Relaxed crystal structures

MgMoO4 (F-43m), relaxed in r2SCAN:
{"group": "F-43m", "cell": {"a": 8.538}, "sites": [["Mg", "4a", 0, 0, 0], ["Mo", "4c", 0.25, 0.25, 0.25], ["O", "16e", 0.131, 0.131, 0.131]]}

MgV2O6 (I4/mmm), relaxed in r2SCAN:
{"group": "I4/mmm", "cell": {"a": 9.991, "c": 9.93}, "sites": [["Mg", "4d", 0, 0.5, 0.25], ["V", "8i", 0.2471, 0, 0], ["O", "8h", 0.1431, 0.1431, 0], ["O", "16n", 0, 0.3419, 0.1359]]}

MgV2O6 (C2/m), relaxed in r2SCAN:
{"group": "C2/m", "cell": {"a": 13.346, "b": 9.995, "c": 9.594, "beta": 133.93}, "sites": [["Mg", "4i", 0.2463, 0, 0.2976], ["V", "4g", 0, 0.2528, 0], ["V", "4i", 0.4671, 0, 0.2092], ["O", "4i", 0.3583, 0, 0.2367], ["O", "4i", 0.3708, 0, 0.5775], ["O", "8j", 0.0619, 0.3569, 0.9238], ["O", "8j", 0.1288, 0.1584, 0.1809]]}

MgV2O6 (I4122), relaxed in r2SCAN:
{"group": "I4_122", "cell": {"a": 10.574, "c": 11.532}, "sites": [["Mg", "4a", 0, 0, 0], ["V", "8f", 0.1494, 0.25, 0.125], ["O", "8d", 0.2478, 0.2478, 0], ["O", "16g", 0.058, 0.1237, 0.1166]]}

MgMo2O7 (P42/m), relaxed in r2SCAN:
{"group": "P4_2/m", "cell": {"a": 8.243, "c": 10.52}, "sites": [["Mg", "2e", 0, 0, 0.25], ["Mo", "4j", 0.0898, 0.2906, 0], ["O", "2c", 0, 0.5, 0], ["O", "4j", 0.2938, 0.3036, 0], ["O", "8k", 0.0288, 0.1837, 0.1366]]}

MgMo2O7 (R-3), relaxed in r2SCAN:
{"group": "R-3", "cell": {"a": 5.48, "c": 21.898}, "sites": [["Mg", "3a", 0, 0, 0], ["Mo", "6c", 0, 0, 0.4142], ["O", "3b", 0, 0, 0.5], ["O", "18f", 0.2619, 0.3393, 0.0545]]}

Mg2Mo3O11 (P3), relaxed in r2SCAN:
{"group": "P3", "cell": {"a": 5.638, "c": 12.387}, "sites": [["Mg", "1a", 0, 0, 0], ["Mg", "1b", "1/3", "2/3", 0.4266], ["Mo", "1b", "1/3", "2/3", 0.1312], ["Mo", "1c", "2/3", "1/3", 0.5474], ["Mo", "1c", "2/3", "1/3", 0.8513], ["O", "3d", 0.2501, 0.3417, 0.0839], ["O", "1b", "1/3", "2/3", 0.2769], ["O", "3d", 0.5894, 0.0119, 0.4996], ["O", "1c", "2/3", "1/3", 0.6943], ["O", "3d", 0.7636, 0.6605, 0.8942]]}
